Relaxed structures: amorphous SiO2/HfO2 with an oxide layer of 75% Ra and 25% Sc

Each slab has the added oxide between SiO2 below and HfO2 above. Learned potentials melted, quenched and relaxed it. DFT then relaxed only its middle, for up to 12 steps.

A slab (Hf24O105Ra6Sc2Si24), relaxed in r2SCAN:
161
Lattice="10.5 0 0 0 10.5 0 0 0 31" pbc="T T F"
O 4.485 0.013 5.371
O 4.401 7.62 5.434
O 4.502 2.638 5.918
O 2.312 8.982 6.011
Si 3.951 9.093 5.97
O 3.802 5.15 6.113
Si 5.057 1.201 6.368
O 6.688 1.162 6.533
O 2.048 3.235 6.745
Si 4.222 6.594 6.714
Si 3.596 3.694 6.762
O 0.42 6.954 7.148
Si 1.615 8.083 7.22
O 8.996 0.065 7.42
O 10.227 4.294 7.371
O 4.698 9.013 7.434
O 5.656 6.439 7.457
O 8.428 6.353 7.646
O 2.917 7.122 7.629
Si 7.608 0.792 7.849
Si 0.862 3.185 7.846
O 4.47 0.941 7.885
Si 9.959 5.845 7.887
O 0.477 1.61 8.028
O 0.916 9.347 8.021
Si 10.395 0.1 8.282
O 4.059 3.789 8.309
Si 6.963 6.134 8.349
O 6.933 4.547 8.64
Si 5.059 10.08 8.582
O 8.03 2.126 8.721
O 6.671 10.283 8.748
O 1.39 3.783 9.272
Si 7.084 3.196 9.463
O 10.244 5.873 9.464
O 6.903 7.063 9.642
O 5.706 2.365 9.67
Si 4.336 3.241 9.819
O 10.19 10.392 9.905
O 4.385 9.83 10.005
Si 0.685 4.855 10.295
O 3.262 2.339 10.597
O 4.839 4.439 10.845
O 3.728 7.464 10.933
O 7.419 3.674 10.985
O 1.806 5.726 11.038
O 1.268 8.382 10.988
Si 7.041 7.395 11.209
Si 0.587 9.845 11.179
O 10.206 4.039 11.275
Si 4.449 8.87 11.343
O 1.681 0.487 11.511
Si 2.253 7.198 11.595
O 8.541 7.789 11.597
O 6.057 8.621 11.557
Si 6.208 4.521 11.744
Si 2.548 1.762 11.947
O 6.613 6.05 12.016
O 10.073 9.721 12.443
Ra 7.463 1.131 12.641
O 1.577 2.884 12.598
O 3.77 9.467 12.632
Si 0.065 3.499 12.774
Si 9.132 8.472 12.973
O 3.654 1.658 13.126
O 6.048 3.828 13.174
O 2.359 7.106 13.193
O 9.526 2.515 13.4
O 0.413 4.815 13.665
O 10.014 7.357 13.719
O 7.944 9.188 13.753
Ra 3.321 4.681 14.342
O 5.57 0.443 14.436
Sc 3.166 8.556 14.413
Si 4.04 1.011 14.605
Si 10.155 5.966 14.563
O 4.875 7.881 14.822
Hf 7.069 4.317 14.891
O 8.686 5.428 14.895
Sc 6.434 9.072 15.129
O 2.885 0.002 15.164
O 7.417 2.521 15.464
O 4.258 2.205 15.699
O 5.533 4.897 15.799
O 0.659 6.123 15.806
Ra 10.147 1.286 16.262
O 7.359 7.821 16.276
O 7.595 0.004 16.508
O 10.318 8.898 16.53
Hf 6.115 1.393 16.562
O 2.66 8.111 16.655
O 4.972 10.211 16.921
Ra 5.204 6.876 17.432
Hf 0.803 7.385 17.368
Hf 8.509 8.887 17.49
Hf 3.138 9.838 17.633
O 0.167 3.097 18.005
O 1.672 0.519 18.264
O 6.333 2.294 18.292
O 9.535 7.37 18.469
O 8.142 5.029 18.748
O 1.036 5.743 18.803
O 9.33 10.326 18.824
O 7.147 8.331 19.025
Ra 2.83 2.963 19.054
O 1.609 8.462 19.136
O 4.869 4.752 19.235
Hf 9.958 4.235 19.33
O 4.116 10.098 19.38
Hf 6.648 3.788 19.677
O 3.855 7.379 19.841
Hf 8.11 6.855 19.908
Hf 0.488 10.155 19.86
Ra 6.769 0.256 20.236
O 8.47 3.026 20.52
Hf 1.215 6.888 20.507
O 6.678 5.669 20.751
O 9.807 5.96 20.813
Hf 4.575 5.915 20.88
O 5.634 2.708 21.005
O 0.464 3.518 20.994
O 2.619 5.312 20.984
Hf 3.695 9.045 20.992
O 10.427 8.559 21.073
O 10.113 0.666 21.387
O 2.221 10.414 21.489
O 2.942 2.55 21.619
O 5.4 8.563 21.803
O 8.096 7.721 21.874
O 2.398 7.762 22.078
Hf 9.587 2.508 22.188
Hf 1.901 4.09 22.498
Hf 4.576 2.388 22.743
Hf 9.25 9.442 22.718
Hf 9.288 6.042 22.832
O 5.134 6.178 22.828
O 5.344 0.408 22.898
O 0.799 5.778 23.043
Hf 1.703 0.687 23.278
O 8.893 4.112 23.325
O 8.851 0.944 23.421
Hf 6.565 7.73 23.36
O 0.951 2.615 23.451
O 6.373 2.819 23.616
O 3.585 4.239 23.552
O 0.417 9.742 23.582
O 9.831 7.653 23.83
Hf 1.422 7.811 23.833
O 7.507 9.409 23.977
O 3.419 1.43 24.102
O 7.629 6.152 24.066
Hf 7.141 1.068 24.536
O 2.539 9.543 24.534
Hf 4.459 9.995 24.515
Hf 4.226 5.952 24.575
O 5.024 8.023 24.686
Hf 7.265 4.195 24.751
O 2.472 6.684 25.078
O 5.611 4.953 25.549
O 5.699 0.376 25.706
O 7.863 2.539 25.655

A slab (Hf24O105Ra6Sc2Si24), relaxed in r2SCAN:
161
Lattice="10.5 0 0 0 10.5 0 0 0 30" pbc="T T F"
O 0.985 2.749 5.399
O 1.237 5.369 5.526
O 4.037 5.784 5.597
O 2.121 0.061 5.773
O 10.129 0.573 5.774
O 2.299 7.861 5.751
O 9.185 4.072 5.982
Si 1.067 1.28 6.109
Si 0.334 4.105 6.096
O 6.572 4.59 6.085
Si 2.515 6.272 6.074
O 6.233 7.219 6.145
O 8.583 8.67 6.079
O 7.373 2.01 6.161
Si 5.492 5.781 6.411
Si 7.741 3.559 6.613
Si 1.964 9.177 6.648
O 6.373 9.893 6.618
Si 9.562 9.841 6.687
Si 7.108 8.425 6.777
Si 7.122 0.737 7.176
O 0.416 9.106 7.198
O 8.574 0.166 7.703
O 1.441 1.63 7.677
O 0.587 4.054 7.697
O 2.531 6.176 7.692
O 5.068 5.57 7.971
O 2.905 9.26 7.974
O 3.155 3.699 8.242
O 7.752 3.458 8.268
O 7.347 8.009 8.337
O 6.284 1.317 8.433
Si 1.657 3.068 8.414
Si 3.575 5.255 8.526
Si 6.962 2.52 9.284
Si 2.449 9.436 9.528
O 9.335 7 9.693
Si 7.717 7.361 9.803
O 0.829 9.33 9.857
O 1.414 2.995 10.044
O 3.88 5.344 10.126
O 8.016 1.755 10.181
O 6.132 3.572 10.152
O 2.83 0.354 10.27
O 3.388 8.378 10.346
O 6.997 6.116 10.472
O 3.921 2.898 10.894
Si 4.846 4.231 10.909
O 1.143 6.32 10.944
O 7.663 8.628 10.874
Si 10.071 6.723 11.096
Si 2.399 3.063 11.349
Si 0.011 9.605 11.267
O 9.437 0.259 11.492
Si 8.139 1.239 11.693
Si 2.561 0.344 11.878
O 10.098 8.173 11.907
Si 3.946 8.331 11.868
O 9.319 5.654 12.036
Sc 7.417 4.74 12.066
O 5.508 8.278 12.148
O 6.918 0.224 12.192
Si 6.923 9.084 12.235
O 2.301 4.389 12.257
O 5.398 4.663 12.327
Si 1.937 5.963 12.326
O 1.192 10.09 12.258
O 2.266 1.828 12.41
O 3.164 7.068 12.549
O 8.093 2.572 12.583
O 3.597 9.803 12.593
O 1.038 6.106 13.64
O 7.463 8.698 13.732
O 7.653 5.019 14.036
Sc 9.494 5.715 14.183
Ra 1.436 8.595 14.441
O 9.572 10.055 14.792
Ra 6.816 2.535 14.978
Si 8.475 8.937 15.022
O 9.12 7.431 15.241
O 4.247 2.727 15.836
O 10.256 5.141 15.899
O 5.704 0.378 16.234
Ra 2.289 4.49 16.182
O 3.257 7.008 16.247
Ra 6.042 6.724 16.282
O 2.739 10.092 16.406
O 7.724 9.166 16.479
Hf 3.938 1.153 16.894
O 0.728 8.174 17
Ra 10.497 0.28 17.208
Hf 9.891 6.624 17.214
Hf 2.781 8.361 17.505
O 7.79 1.714 17.823
O 2.239 2.139 17.803
Hf 6.796 10.433 17.82
O 8.144 5.819 17.858
O 4.699 8.639 18.179
O 5.076 1.058 18.623
O 0.274 5.498 18.668
O 5.229 6.057 18.696
O 9.156 7.741 19.01
O 8.665 10.433 19.244
O 1.808 0.012 19.291
O 2.021 7.651 19.323
Hf 1.884 2.073 19.748
Hf 8.471 1.959 19.779
O 2.41 4.012 19.819
Hf 8.74 5.739 19.797
O 6.489 9.339 19.821
O 8.031 3.885 19.889
Hf 5.152 7.536 19.899
Ra 5.211 3.919 20.142
Hf 1.682 5.8 20.228
Hf 5.079 0.195 20.448
O 10.449 1.991 20.372
Hf 8.605 8.854 20.462
Hf 1.807 9.182 20.675
O 6.83 1.448 20.843
O 7.172 6.927 20.753
O 3.885 9.149 20.768
O 3.533 1.556 20.869
O 3.584 6.482 20.909
O 10.404 6.351 20.976
O 10.428 9.126 21.101
O 1.738 0.073 22.508
O 5.247 0.076 22.506
O 8.748 0.076 22.502
O 1.736 5.325 22.51
O 5.245 5.329 22.506
O 8.742 5.329 22.512
O 1.74 2.597 22.708
O 5.243 2.601 22.698
O 8.742 2.603 22.7
O 1.75 7.85 22.705
O 5.25 7.853 22.696
O 8.753 7.851 22.704
Hf 3.493 1.485 22.993
Hf 6.995 1.485 22.987
Hf 10.489 1.483 22.991
Hf -0.001 6.733 22.998
Hf 3.499 6.736 22.991
Hf 6.999 6.736 22.992
Hf 1.741 4.068 24.093
Hf 5.244 4.07 24.087
Hf 8.742 4.069 24.093
Hf 1.751 9.318 24.093
Hf 5.252 9.318 24.088
Hf 8.752 9.321 24.089
O 3.496 0.109 24.461
O 7.004 0.109 24.457
O 10.494 0.107 24.463
O 3.495 2.92 24.518
O 6.991 2.919 24.516
O 10.488 2.916 24.52
O 3.492 5.36 24.459
O 6.99 5.361 24.465
O 10.493 5.358 24.47
O 0.004 8.166 24.525
O 3.506 8.168 24.52
O 6.999 8.169 24.518

A slab (Hf24O105Ra6Sc2Si24), relaxed in r2SCAN:
161
Lattice="10.5 0 0 0 10.5 0 0 0 30" pbc="T T F"
O 5.09 1.649 5.379
O 2.459 2.173 5.395
O 3.092 10.142 5.362
O 7.808 2.2 5.644
O 2.63 7.328 5.669
Si 3.602 1.123 5.865
O 6.095 4.151 5.906
O 10.441 2.784 5.959
O 9.418 0.23 6.123
Si 6.279 2.517 6.096
O 2.141 4.635 6.053
O 0.182 6.115 6.115
Si 3.26 8.761 6.212
Si 1.507 3.139 6.292
Si 9.194 1.832 6.421
Si 1.749 6.162 6.445
O 4.846 8.746 6.436
O 8.343 5.433 6.552
O 9.32 8.074 6.679
Si 6.777 5.261 6.896
O 6.265 6.781 6.852
O 7.219 9.412 6.974
Si 9.443 6.507 7.051
Si 8.832 9.543 7.075
Si 6.088 8.315 7.342
O 3.617 1.126 7.496
O 6.202 2.205 7.695
O 2.619 8.9 7.69
O 1.699 2.822 7.887
O 8.988 1.961 8.046
O 1.749 6.509 8.052
O 6.53 4.688 8.396
Si 3.077 2.262 8.523
O 4.138 3.494 8.623
O 9.324 9.931 8.574
O 9.465 6.393 8.682
Si 5.746 3.326 8.773
Si 2.61 7.685 8.764
O 5.972 8.357 8.975
O 3.969 6.852 9.078
Si 8.855 0.855 9.232
O 7.304 0.759 9.748
O 2.966 1.53 9.967
Si 5.202 7.347 10.008
O 2.009 8.346 10.079
O 6.236 3.353 10.322
Si 9.409 6.333 10.324
O 9.754 1.208 10.536
O 8.408 5.074 10.653
O 6.013 6.127 10.654
O 0.407 6.044 10.903
Si 6.847 4.749 11
O 8.844 7.678 11.08
Si 6.687 0.507 11.234
O 4.46 8.118 11.242
O 5.122 0.854 11.398
Si 3.47 1.057 11.445
Si 2.875 8.474 11.425
O 7.002 9.472 11.634
O 2.872 10.035 11.844
Si 9.373 1.028 12.114
O 7.711 1.407 12.223
Si 8.335 8.704 12.27
Si 1.177 6.078 12.359
O 2.201 7.432 12.458
O 9.457 9.941 12.494
O 2.924 1.946 12.626
O 6.703 4.434 12.558
O 1.951 4.71 12.674
O 10.043 2.115 13.087
O 0.061 6.407 13.478
Sc 7.894 3.182 13.603
Sc 1.507 3.016 13.716
O 7.925 8.087 13.673
O 8.652 4.832 14.531
Ra 6.222 6.248 14.47
Ra 3.288 9.842 14.664
Si 10.079 5.567 14.804
O 6.866 2.791 15.091
O 0.641 4.348 15.119
O 2.373 1.941 15.322
O 4.021 7.372 15.891
O 10.002 6.625 16.023
Ra 8.808 9.129 16.168
O 5.4 9.865 16.295
O 10.051 1.291 16.45
Ra 4.977 2.151 16.871
Hf 1.352 1.505 16.968
Ra 8.578 3.388 17.025
O 1.957 10.024 16.997
O 6.761 7.115 17.124
Ra 1.817 6.239 17.191
Hf 5.067 8.257 17.272
O 1.975 3.331 18.031
O 7.079 1.458 18.351
O 5.443 4.437 18.486
O 3.435 8.002 18.644
O 3.833 0.529 18.817
O 8.618 8.293 18.798
O 1.077 0.917 18.982
Hf 2.194 9.63 19.004
O 8.171 4.975 19.103
Hf 7.361 6.839 19.063
O 0.782 8.165 19.126
O 5.809 8.151 19.324
Hf 2.24 3.96 19.842
O 0.618 5.191 19.863
Hf 7.485 1.276 20.155
O 9.098 2.631 20.307
Hf 5.28 4.378 20.343
O 3.5 5.64 20.269
Hf 9.824 8.468 20.381
O 8.97 10.389 20.396
O 3.827 2.841 20.495
Hf 4.36 7.601 20.485
Hf 0.044 1.188 20.594
Hf 9.409 4.754 20.609
Hf 4.343 0.761 20.672
O 3.471 9.456 20.838
O 6.081 6.248 20.942
O 8.915 6.695 20.863
O 6.143 10.412 20.901
O 1.146 2.837 21.112
O 6.423 2.813 21.069
O 0.916 9.868 21.078
O 5 1.117 22.697
O 10.251 1.122 22.686
O 4.996 4.612 22.699
O 10.246 4.617 22.686
O 4.997 8.108 22.699
O 10.248 8.119 22.687
O 2.28 1.117 22.881
O 7.528 1.115 22.891
O 2.276 4.621 22.884
O 7.523 4.612 22.899
O 2.277 8.119 22.883
O 7.526 8.114 22.894
Hf 1.162 2.868 23.165
Hf 6.411 2.862 23.186
Hf 1.161 6.369 23.167
Hf 6.411 6.363 23.185
Hf 1.163 9.869 23.167
Hf 6.415 9.864 23.181
Hf 3.746 1.115 24.278
Hf 9.003 1.116 24.276
Hf 3.744 4.616 24.28
Hf 9.003 4.613 24.278
Hf 3.745 8.115 24.28
Hf 9.001 8.115 24.277
O 10.299 2.868 24.643
O 10.297 6.366 24.644
O 5.041 9.865 24.648
O 10.297 9.87 24.642
O 2.599 2.868 24.694
O 5.041 2.862 24.658
O 7.856 2.862 24.711
O 2.599 6.369 24.699
O 5.042 6.361 24.658
O 7.857 6.366 24.707
O 2.598 9.867 24.702
O 7.855 9.866 24.707

A slab (Hf24O105Ra6Sc2Si24), relaxed in r2SCAN:
161
Lattice="10.5 0 0 0 10.5 0 0 0 30" pbc="T T F"
O 4.387 8.602 5.452
O 2.157 7.042 5.592
O 7.006 9.18 5.617
O 1.742 9.541 5.67
O 4.971 0.527 5.862
O 9.665 8.575 5.879
Si 2.89 8.423 6.027
Si 5.517 9.542 6.168
O 5.868 2.868 6.306
O 2.182 4.626 6.331
O 10.315 5.756 6.271
O 10.125 0.453 6.399
O 7.888 6.806 6.375
O 8.047 4.34 6.476
Si 8.16 8.385 6.45
Si 0.329 9.527 6.489
O 3.144 2.26 6.614
Si 1.388 6 6.569
Si 4.702 1.822 6.773
O 0.4 2.81 6.79
Si 8.85 5.644 6.94
Si 1.938 3.24 7.094
Si 7.188 3.207 7.198
Si 9.874 1.693 7.371
O 8.286 2.009 7.354
O 3.113 8.473 7.644
O 5.635 9.435 7.782
O 8.072 8.752 8.045
O 0.643 9.047 8.027
O 1.496 6.551 8.1
O 4.987 1.571 8.366
O 8.966 5.626 8.563
Si 1.843 8.073 8.568
O 1.97 3.516 8.679
O 6.578 3.609 8.668
O 10.328 1.296 8.856
Si 6.776 9.222 8.909
O 7.211 0.191 9.425
Sc 3.34 4.215 10.025
O 6.044 8.457 10.133
Si 8.864 5.894 10.169
O 1.875 8.054 10.165
Ra 3.96 0.419 10.255
Si 6.654 3.69 10.289
Si 10.41 1.634 10.416
O 8.171 7.297 10.648
O 5.238 4.299 10.703
O 7.968 4.616 10.716
O 10.408 6.092 10.663
O 0.242 3.173 10.837
Si 7.567 0.701 10.895
O 6.78 2.141 11.027
O 2.521 5.665 11.052
Si 1.335 6.736 11.086
O 9.111 1.063 11.177
O 1.149 1.051 11.378
O 2.979 2.844 11.417
Si 7.04 8.173 11.459
O 7.395 9.824 11.798
Si 1.456 2.68 11.861
O 1.228 7.39 12.557
O 6.391 7.444 12.693
O 1.109 3.132 13.334
O 9.207 7.864 13.362
Si 0.104 7.188 13.742
O 0.035 5.592 14.042
Ra 3.997 5.854 14.009
Ra 9.658 0.193 14.085
O 6.127 9.765 14.334
O 3.493 8.72 14.445
Sc 7.446 7.829 14.527
Si 0.617 4.124 14.622
O 0.752 8.036 15.004
Si 4.937 9.124 15.124
O 9.927 3.345 15.335
O 1.966 4.53 15.398
O 1.302 0.448 15.71
O 7.721 6.232 15.664
O 8.492 9.027 15.72
O 5.506 7.716 15.756
Hf 2.171 9.069 15.97
O 5.293 4.775 16.222
O 4.192 10.043 16.359
Ra 7.641 2.931 16.612
O 9.548 0.699 17.039
Hf 6.304 6.245 17.078
Si 0.675 0.776 17.201
Ra 10.089 6.41 17.19
O 2.626 7.593 17.175
O 6.476 0.299 17.282
Hf 8.216 9.676 17.53
Si 4.956 0.078 17.739
Ra 3.249 3.851 17.657
O 1.079 2.115 17.982
O 1.403 9.985 17.983
O 7.423 7.773 18.098
O 7.529 5.033 18.262
O 4.294 1.355 18.455
O 9.679 8.838 18.622
O 4.767 6.384 18.76
O 0.808 4.566 18.92
O 4.544 9.437 18.885
Hf 3.138 7.761 19.089
O 7.919 2.552 19.375
O 1.159 7.473 19.501
O 7.558 9.909 19.611
Hf 0.827 2.553 19.986
Hf 8.145 7.922 19.994
Hf 0.655 9.675 20.014
Hf 8.03 4.421 20.081
O 10.025 0.895 20.218
O 9.228 6.173 20.157
Hf 4.026 0.38 20.389
O 2.187 1.081 20.361
Hf 0.987 5.656 20.503
Hf 7.797 1.008 20.627
O 3.018 6.294 20.576
O 2.743 9.114 20.724
O 6.128 4.354 20.793
Hf 5.014 6.018 20.757
O 5.844 1.137 20.862
O 9.785 3.648 20.936
O 2.237 3.752 20.886
O 6.242 7.572 20.882
O 9.661 8.792 21.031
O 0.876 4.974 22.525
O 4.376 4.974 22.526
O 7.878 4.971 22.526
O 0.884 10.225 22.521
O 4.383 10.22 22.522
O 7.877 10.223 22.524
O 0.877 2.448 22.719
O 4.379 2.446 22.712
O 7.874 2.446 22.717
O 0.873 7.697 22.72
O 4.377 7.695 22.722
O 7.881 7.693 22.714
Hf 2.628 3.564 23.005
Hf 6.126 3.565 23.007
Hf 9.625 3.563 23.007
Hf 2.626 8.811 23.005
Hf 6.13 8.811 23.006
Hf 9.626 8.813 23.005
Hf 0.878 0.976 24.105
Hf 4.38 0.976 24.103
Hf 7.876 0.978 24.108
Hf 0.872 6.226 24.11
Hf 4.374 6.225 24.112
Hf 7.877 6.227 24.109
O 2.631 2.122 24.529
O 6.125 2.126 24.535
O 9.625 2.126 24.534
O 2.624 4.93 24.481
O 6.124 4.933 24.482
O 9.625 4.933 24.481
O 2.621 7.372 24.535
O 6.13 7.374 24.533
O 9.623 7.378 24.54
O 2.631 10.18 24.476
O 6.13 10.183 24.478
O 9.631 10.186 24.473

A slab (Hf24O105Ra6Sc2Si24), relaxed in r2SCAN:
161
Lattice="10.5 0 0 0 10.5 0 0 0 29" pbc="T T F"
O 1.002 2.716 5.015
O 2.278 7.878 5.036
O 2.104 0.169 5.077
O 9.487 4.816 5.132
O 1.642 5.239 5.143
O 3.65 2.209 5.28
O 10.461 9.365 5.339
Si 2.14 1.703 5.629
Si 0.465 4.179 5.557
Si 1.547 9.244 5.618
O 4.192 6.049 5.722
Si 2.596 6.413 5.742
O 9.032 7.354 5.723
O 7.857 9.764 5.685
O 6.905 5.936 5.78
O 5.622 3.816 5.879
Si 8.516 5.862 5.993
O 6.033 1.217 6.051
Si 4.952 2.414 6.227
Si 9.152 8.893 6.151
Si 5.515 5.344 6.394
Si 6.982 0.121 6.754
O 0.287 3.91 7.147
O 1.738 9.137 7.222
O 2.01 1.713 7.266
O 2.138 6.531 7.296
O 8.753 5.523 7.557
O 6.092 9.52 7.584
O 8.085 0.843 7.737
O 4.447 2.524 7.778
O 9.304 9.105 7.786
O 5.449 5.414 8.03
O 3.814 0.083 8.145
Si 2.284 7.912 8.119
Si 9.769 4.477 8.247
Si 3.244 1.565 8.308
O 3.886 8.082 8.367
Si 4.805 9.402 8.555
O 8.65 3.382 8.806
Si 8.839 10.304 8.783
O 0.064 5.197 9.45
Si 5.559 5.354 9.633
O 1.866 7.596 9.63
O 9.948 0.543 9.701
O 6.547 1.56 9.665
O 2.79 1.89 9.811
Si 7.548 2.853 9.874
O 7.805 9.773 9.927
O 6.326 3.959 10.146
O 5.257 9.694 10.071
O 3.999 5.616 10.177
O 6.632 6.442 10.179
Si 6.52 0.128 10.469
Si 2.833 6.727 10.669
Si 10.49 5.601 11.031
O 8.522 2.32 11.099
Si 9.75 1.202 11.211
O 9.181 6.709 11.234
Si 2.394 1.808 11.396
O 1.537 6.152 11.515
O 3.769 7.783 11.479
O 0.747 1.721 11.558
Si 7.532 6.595 11.556
O 2.964 0.353 11.987
O 6.491 0.439 12.03
O 10.258 4.376 11.977
O 6.641 7.956 12.146
O 2.936 2.971 12.307
O 9.36 0.256 12.485
Si 5.005 7.828 12.559
O 7.345 5.495 12.682
Ra 5.458 2.921 12.974
Sc 7.683 9.977 13.324
O 4.795 9.249 13.358
Si 3.48 10.267 13.436
O 4.706 6.603 13.543
Ra 9.547 5.01 14.16
O 2.278 9.434 14.154
O 3.89 0.978 14.407
Ra 0.92 1.268 14.443
O 8.072 8.435 14.574
O 7.48 3.714 14.751
Ra 2.412 6.987 14.844
O 7.39 0.718 14.918
Ra 6.502 6.18 15.284
Hf 7.644 2.301 15.996
Sc 9.272 8.664 16.052
O 9.709 2.864 16.223
O 10.152 6.869 16.29
O 5.594 2.866 16.383
O 10.269 10.344 16.434
Ra 5.039 10.301 16.541
O 4.317 6.896 16.602
O 1.47 1.623 17.937
O 6.678 8.228 17.873
O 7.059 1.637 17.958
Hf 0.016 3.24 17.977
O 1.175 5.057 17.999
O 9.229 8.605 18.065
O 1.208 8.424 18.176
Hf 5.416 3.006 18.299
O 6.088 5.091 18.254
Hf 10.369 6.779 18.308
Hf 5.078 7.091 18.358
Hf 0.048 10.32 18.412
O 9.066 4.548 18.492
O 4.322 1.311 18.705
O 4.083 8.872 18.715
O 9.6 1.723 18.874
O 3.643 3.633 19.206
Hf 2.615 1.716 19.556
Hf 7.554 5.16 19.649
Hf 7.757 8.528 19.575
Hf 2.313 5.019 19.689
O 3.587 6.556 19.659
O 8.871 6.762 19.691
Hf 2.508 8.388 19.679
Hf 7.841 1.248 19.759
O 9.106 10.112 19.914
O 1.575 10.339 20.002
O 6.722 3.199 20.077
O 1.197 3.276 20.127
O 1.091 6.732 20.14
O 6.568 10.221 20.146
O 6.402 6.866 20.176
O 2.417 1.523 21.8
O 7.664 1.518 21.788
O 2.42 5.02 21.806
O 7.667 5.025 21.79
O 2.417 8.515 21.8
O 7.666 8.517 21.794
O 5.138 1.511 21.988
O 10.393 1.521 21.989
O 5.143 5.014 21.997
O 10.394 5.018 21.994
O 5.141 8.512 21.994
O 10.392 8.519 21.988
Hf 1.011 3.269 22.288
Hf 6.254 3.263 22.272
Hf 1.012 6.769 22.285
Hf 6.26 6.764 22.282
Hf 1.009 10.268 22.279
Hf 6.255 10.264 22.277
Hf 3.673 1.51 23.385
Hf 8.92 1.518 23.373
Hf 3.676 5.011 23.39
Hf 8.921 5.018 23.377
Hf 3.673 8.51 23.385
Hf 8.924 8.518 23.377
O 7.629 3.27 23.739
O 7.629 10.274 23.746
O 2.381 3.263 23.763
O 4.825 3.258 23.807
O 10.069 3.267 23.809
O 2.381 6.77 23.762
O 4.825 6.76 23.812
O 7.631 6.769 23.756
O 10.07 6.77 23.803
O 2.381 10.267 23.751
O 4.824 10.26 23.81
O 10.07 10.268 23.802

A slab (Hf24O105Ra6Sc2Si24), relaxed in r2SCAN:
161
Lattice="10.5 0 0 0 10.5 0 0 0 30" pbc="T T F"
O 3.56 4.599 5.305
O 1.228 3.155 5.508
O 5.62 2.829 5.632
O 6.222 5.467 5.559
O 1.014 5.761 5.658
O 0.452 0.403 5.903
O 6.392 0.08 6.016
Si 5.069 4.354 5.952
Si 2.032 4.522 5.957
O 8.871 6.285 5.973
O 6.923 8.059 6.081
O 0.21 8.219 6.163
Si 7.275 6.494 6.314
Si 0.953 1.858 6.469
Si 10.4 6.647 6.459
Si 6.131 1.59 6.583
Si 10.399 9.663 6.835
Si 7.186 9.444 6.895
O 8.786 9.761 7.006
O 2.431 1.623 7.079
O 7.603 1.926 7.143
O 10.278 2.245 7.523
O 4.848 4.446 7.559
O 2.263 4.556 7.569
O 5.017 1.381 7.737
O 8.531 4.134 7.898
O 7.056 6.276 7.906
Si 8.781 2.547 8.03
O 0.083 6.417 8.069
Si 3.51 1.493 8.271
O 0.661 9.747 8.281
O 6.623 9.384 8.43
Si 3.548 4.322 8.528
Si 7.683 5.137 8.837
O 3.064 0.186 9.08
O 3.448 2.837 9.175
Si 10.322 5.831 9.541
O 8.832 2.001 9.564
Si 1.544 10.164 9.588
O 3.516 5.385 9.736
O 8.725 6.046 9.751
O 6.558 4.579 9.875
Si 6.443 8.919 9.942
O 10.368 4.306 10.138
O 5.354 7.772 10.075
O 0.48 0.605 10.439
O 1.093 6.451 10.352
O 2.006 9.016 10.62
O 5.973 10.302 10.644
O 7.824 8.522 10.722
Si 9.623 1.422 10.89
Si 2.369 5.622 10.952
O 6.425 2.261 11.058
Sc 5.256 6.149 11.119
Si 6.68 3.806 11.382
Si 6.735 0.805 11.632
O 8.392 0.665 11.705
Si 9.828 4.144 11.704
O 3.267 6.828 11.693
O 2.17 4.361 11.823
O 10.232 2.558 11.928
O 8.203 4.022 11.859
Si 2.576 8.313 11.954
O 6.912 6.438 12.085
O 5.395 4.328 12.166
Si 7.673 7.827 12.202
O 10.276 5.403 12.637
O 3.806 9.184 12.59
O 9.141 7.757 12.883
O 1.292 7.884 12.863
O 5.827 0.627 13.009
O 6.596 8.749 13.045
Ra 3.16 2.575 13.362
Si 10.47 6.918 13.365
Si 5.252 9.59 13.402
O 0.231 6.769 14.908
O 4.858 9.54 14.909
O 2.048 0.72 15.6
O 2.888 3.741 15.648
Ra 2.514 8.646 15.798
Ra 5.257 4.911 16.62
Ra 9.951 0.425 16.71
Ra 6.25 0.2 16.832
Sc 2.667 2.143 16.835
Ra 0.63 5.078 16.826
O 8.015 2.35 17.14
O 4.304 7.345 17.113
O 4.636 2.269 17.448
O 8.11 8.837 17.384
O 0.773 2.515 17.495
O 2.372 6.457 18.871
O 6.359 6.616 18.861
O 10.33 9.418 18.943
O 2.66 1.323 19.011
Hf 7.974 2.824 19.008
O 6.149 3.963 19.027
O 9.734 6.818 19.009
Hf 4.407 7.708 19.011
Hf 7.886 7.951 19.041
O 2.72 9.021 19.02
O 5.92 9.163 19.02
O 2.75 3.802 19.118
O 9.731 4.066 19.073
Hf 4.503 2.548 19.437
O 6.557 1.398 19.535
O 9.463 1.49 19.535
Hf 0.927 2.549 19.516
Hf 0.994 7.781 19.532
O 4.415 6.318 20.53
Hf 2.678 5.199 20.585
Hf 6.255 5.299 20.581
Hf 9.617 5.347 20.649
Hf 2.741 10.414 20.557
Hf 9.898 10.381 20.617
Hf 6.039 10.31 20.654
O 4.41 1.063 20.827
O 7.94 6.466 20.849
O 8.003 9.384 20.792
O 1.045 1.066 20.922
O 7.944 3.877 21.031
O 0.929 6.376 20.984
O 0.962 3.86 21.082
O 4.48 3.859 21.089
O 1.027 9.05 21.142
O 4.413 9.048 21.087
O 2.711 4.992 22.743
O 6.213 4.996 22.74
O 9.705 4.999 22.744
O 2.727 10.242 22.736
O 6.22 10.245 22.736
O 9.713 10.246 22.742
O 2.716 2.466 22.932
O 6.22 2.47 22.931
O 9.718 2.469 22.934
O 2.719 7.714 22.936
O 6.219 7.717 22.938
O 9.719 7.72 22.946
Hf 0.966 3.582 23.225
Hf 4.467 3.583 23.221
Hf 7.967 3.588 23.223
Hf 0.971 8.83 23.226
Hf 4.471 8.833 23.222
Hf 7.968 8.836 23.228
Hf 2.721 0.995 24.321
Hf 6.22 0.998 24.32
Hf 9.718 0.999 24.326
Hf 2.717 6.246 24.328
Hf 6.216 6.246 24.328
Hf 9.715 6.247 24.332
O 4.468 2.145 24.746
O 7.97 2.148 24.748
O 0.961 4.95 24.698
O 4.466 4.952 24.695
O 7.96 4.954 24.701
O 0.976 10.201 24.692
O 4.475 10.203 24.694
O 7.965 10.205 24.7
O 0.969 2.141 24.751
O 0.971 7.392 24.758
O 4.465 7.396 24.754
O 7.966 7.397 24.758
